Relaxed structures from a DFT study of ring-C6 adsorbed on Si-terminated NbSi2(10-12)

They can include metastable forms and reference structures, such as a clean host or a free molecule. Learned potentials proposed many of the starting structures, and made any amorphous part.

A slab (C6Nb27Si60), relaxed in rev-vdW-DF2 with the first 45 atoms held:
93
Lattice="14.3393 0 0 -4.658 10.7008 0 0 0 22.5" pbc="T T F"
Si 10.837 1.617 6
Si 6.56 2.243 6.037
Si -0.275 5.184 6
Si 9.787 5.81 6.037
Si 2.952 8.751 6
Si -1.325 9.377 6.037
Si 13.782 0.504 6.487
Si 2.67 4.071 6.487
Si 5.897 7.638 6.487
Nb 8.364 0.541 6.881
Si 4.105 1.081 6.863
Nb 11.592 4.108 6.881
Si 7.332 4.648 6.863
Nb 0.479 7.674 6.881
Si 10.559 8.215 6.863
Nb 0.284 2.986 7.313
Nb 3.511 6.553 7.313
Nb 6.738 10.12 7.313
Nb 1.702 0.082 7.744
Nb 4.929 3.648 7.744
Nb 8.156 7.215 7.744
Si 9.119 3.031 7.763
Si -1.993 6.598 7.763
Si 1.234 10.165 7.763
Si 12.238 1.901 8.138
Si 1.126 5.468 8.138
Si 4.353 9.035 8.138
Si 6.803 2.023 8.588
Si 2.526 2.649 8.626
Si 10.03 5.59 8.588
Si 5.753 6.216 8.626
Si -1.082 9.157 8.588
Si 8.981 9.783 8.626
Si 9.748 0.911 9.076
Si -1.364 4.478 9.076
Si 1.863 8.045 9.076
Nb 4.331 0.947 9.47
Si 0.071 1.487 9.451
Nb 7.558 4.514 9.47
Si 3.298 5.054 9.451
Nb 10.785 8.081 9.47
Si 6.525 8.621 9.451
Nb 10.589 3.393 9.901
Nb -0.523 6.96 9.901
Nb 2.704 10.526 9.901
Nb 11.998 0.505 10.309
Si 5.076 3.446 10.349
Si 8.333 7.001 10.327
Nb 4.118 7.61 10.336
Si -2.801 10.572 10.319
Nb 0.895 4.062 10.375
Si 8.248 2.292 10.723
Si 11.386 5.872 10.722
Si 0.331 9.399 10.708
Si 12.858 3.082 11.21
Si 6.031 6.004 11.176
Si 1.717 6.623 11.233
Si 4.926 10.206 11.169
Si 2.787 2.426 11.271
Si 9.202 9.575 11.25
Si 5.771 1.337 11.489
Si -2.201 8.442 11.715
Si 8.826 4.921 11.832
Nb 3.583 5.001 11.963
Nb 6.773 8.586 11.998
Nb 0.334 1.398 12.08
Si -0.859 5.498 12.057
Si 10.448 1.924 12.168
Si 2.523 9.036 12.192
Nb 3.385 0.141 12.393
Nb 6.52 3.775 12.545
Nb 9.777 7.338 12.455
Si 12.255 0.301 12.937
Nb 7.88 0.914 12.916
Nb 11.136 4.445 12.883
Nb 0.053 7.949 12.852
Si 4.511 7.785 12.995
Si -3.671 9.774 13.221
Si 1.657 3.408 13.346
Si 7.286 6.429 13.338
Si 12.815 2.634 13.607
Si 1.483 5.856 13.649
Si -2.225 6.879 13.641
Si 5.239 10.155 13.607
Si 5.063 1.662 13.708
Si 8.944 3.233 13.663
Si 1.067 10.1 13.854
C 4.464 6.194 13.97
C 3.368 3.97 14.119
C 3.266 5.428 14.169
C 5.794 5.592 14.219
C 4.689 3.4 14.293
C 5.848 4.218 14.499

A slab (C6Nb27Si60), relaxed in rev-vdW-DF2 with the first 45 atoms held:
93
Lattice="14.3393 0 0 -4.658 10.7008 0 0 0 22.5" pbc="T T F"
Si 10.837 1.617 6
Si 6.56 2.243 6.037
Si -0.275 5.184 6
Si 9.787 5.81 6.037
Si 2.952 8.751 6
Si -1.325 9.377 6.037
Si 13.782 0.504 6.487
Si 2.67 4.071 6.487
Si 5.897 7.638 6.487
Nb 8.364 0.541 6.881
Si 4.105 1.081 6.863
Nb 11.592 4.108 6.881
Si 7.332 4.648 6.863
Nb 0.479 7.674 6.881
Si 10.559 8.215 6.863
Nb 0.284 2.986 7.313
Nb 3.511 6.553 7.313
Nb 6.738 10.12 7.313
Nb 1.702 0.082 7.744
Nb 4.929 3.648 7.744
Nb 8.156 7.215 7.744
Si 9.119 3.031 7.763
Si -1.993 6.598 7.763
Si 1.234 10.165 7.763
Si 12.238 1.901 8.138
Si 1.126 5.468 8.138
Si 4.353 9.035 8.138
Si 6.803 2.023 8.588
Si 2.526 2.649 8.626
Si 10.03 5.59 8.588
Si 5.753 6.216 8.626
Si -1.082 9.157 8.588
Si 8.981 9.783 8.626
Si 9.748 0.911 9.076
Si -1.364 4.478 9.076
Si 1.863 8.045 9.076
Nb 4.331 0.947 9.47
Si 0.071 1.487 9.451
Nb 7.558 4.514 9.47
Si 3.298 5.054 9.451
Nb 10.785 8.081 9.47
Si 6.525 8.621 9.451
Nb 10.589 3.393 9.901
Nb -0.523 6.96 9.901
Nb 2.704 10.526 9.901
Nb 12.005 0.491 10.292
Si 5.074 3.426 10.335
Nb 0.892 4.064 10.343
Si 8.326 7.005 10.329
Nb 4.128 7.622 10.316
Si -2.835 10.555 10.276
Si 8.263 2.261 10.708
Si 11.448 5.873 10.698
Si 0.344 9.417 10.727
Si 2.794 2.466 11.147
Si 12.844 3.034 11.147
Si 6.032 6.032 11.202
Si 1.757 6.617 11.195
Si 4.935 10.173 11.158
Si 9.163 9.555 11.261
Si 5.754 1.238 11.559
Si 8.928 4.898 11.712
Si -2.199 8.441 11.718
Nb 0.316 1.365 12.05
Nb 6.736 8.531 12.041
Si 10.456 1.923 12.214
Nb 3.673 4.953 12.191
Si -0.639 5.547 12.233
Nb 3.26 0.175 12.335
Si 2.528 9.153 12.301
Nb 9.787 7.315 12.442
Nb 6.578 3.687 12.455
Si 12.281 0.371 12.915
Nb 7.979 0.998 12.943
Nb 11.243 4.495 12.853
Si 4.308 7.539 12.921
Nb 0.085 8.054 12.885
Si 1.222 3.883 13.032
Si -3.731 9.71 13.23
Si 7.356 6.358 13.313
Si 3.087 2.422 13.54
Si 13.077 2.882 13.572
Si 1.761 6.284 13.642
Si -2.192 6.898 13.639
Si 5.203 10.075 13.586
Si 5.371 0.255 13.736
Si 9.093 3.499 13.769
C 5.126 4.583 13.953
C 4.76 3.183 14.068
C 5.739 2.132 14.29
C 6.496 4.97 14.306
C 7.101 2.497 14.438
C 7.451 3.894 14.558

A slab (C6Nb27Si60), relaxed in rev-vdW-DF2 with the first 45 atoms held:
93
Lattice="14.3393 0 0 -4.658 10.7008 0 0 0 22.5" pbc="T T F"
Si 10.837 1.617 6
Si 6.56 2.243 6.037
Si -0.275 5.184 6
Si 9.787 5.81 6.037
Si 2.952 8.751 6
Si -1.325 9.377 6.037
Si 13.782 0.504 6.487
Si 2.67 4.071 6.487
Si 5.897 7.638 6.487
Nb 8.364 0.541 6.881
Si 4.105 1.081 6.863
Nb 11.592 4.108 6.881
Si 7.332 4.648 6.863
Nb 0.479 7.674 6.881
Si 10.559 8.215 6.863
Nb 0.284 2.986 7.313
Nb 3.511 6.553 7.313
Nb 6.738 10.12 7.313
Nb 1.702 0.082 7.744
Nb 4.929 3.648 7.744
Nb 8.156 7.215 7.744
Si 9.119 3.031 7.763
Si -1.993 6.598 7.763
Si 1.234 10.165 7.763
Si 12.238 1.901 8.138
Si 1.126 5.468 8.138
Si 4.353 9.035 8.138
Si 6.803 2.023 8.588
Si 2.526 2.649 8.626
Si 10.03 5.59 8.588
Si 5.753 6.216 8.626
Si -1.082 9.157 8.588
Si 8.981 9.783 8.626
Si 9.748 0.911 9.076
Si -1.364 4.478 9.076
Si 1.863 8.045 9.076
Nb 4.331 0.947 9.47
Si 0.071 1.487 9.451
Nb 7.558 4.514 9.47
Si 3.298 5.054 9.451
Nb 10.785 8.081 9.47
Si 6.525 8.621 9.451
Nb 10.589 3.393 9.901
Nb -0.523 6.96 9.901
Nb 2.704 10.526 9.901
Nb 12.008 0.483 10.305
Si 5.124 3.443 10.324
Si 8.289 6.983 10.296
Nb 4.123 7.636 10.301
Si -2.833 10.579 10.325
Nb 0.894 4.052 10.418
Si 8.252 2.28 10.69
Si 11.479 5.859 10.703
Si 0.325 9.415 10.752
Si 2.87 2.528 11.139
Si 12.819 2.939 11.104
Si 5.966 5.995 11.226
Si 1.71 6.608 11.172
Si 9.195 9.521 11.176
Si 4.955 10.199 11.164
Si 5.708 1.33 11.707
Si 8.972 4.869 11.684
Si -2.227 8.476 11.674
Nb 3.55 5.004 12.042
Nb 6.736 8.494 12.046
Nb 0.266 1.255 12.082
Si -0.698 5.695 12.222
Si 2.565 9.059 12.218
Si 10.486 1.896 12.256
Nb 6.688 3.777 12.363
Nb 9.771 7.247 12.364
Nb 3.265 0.341 12.471
Si 12.268 0.305 12.947
Nb 7.966 0.927 12.864
Nb 11.237 4.479 12.85
Si 4.374 7.504 12.927
Nb -0.049 8.188 13.032
Si 1.69 3.625 13.247
Si 7.398 6.173 13.198
Si 4.551 2.995 13.352
Si -0.725 3.474 13.351
Si 10.133 9.443 13.421
Si 8.979 3.316 13.601
Si 1.959 6.599 13.601
Si -2.305 6.872 13.633
Si 5.158 10.003 13.581
Si 1.173 10.501 13.803
C 1.453 0.819 13.917
C 2.283 1.946 14.079
C -2.706 10.184 14.201
C 3.676 1.701 14.352
C -1.315 9.862 14.417
C 4.186 0.349 14.54
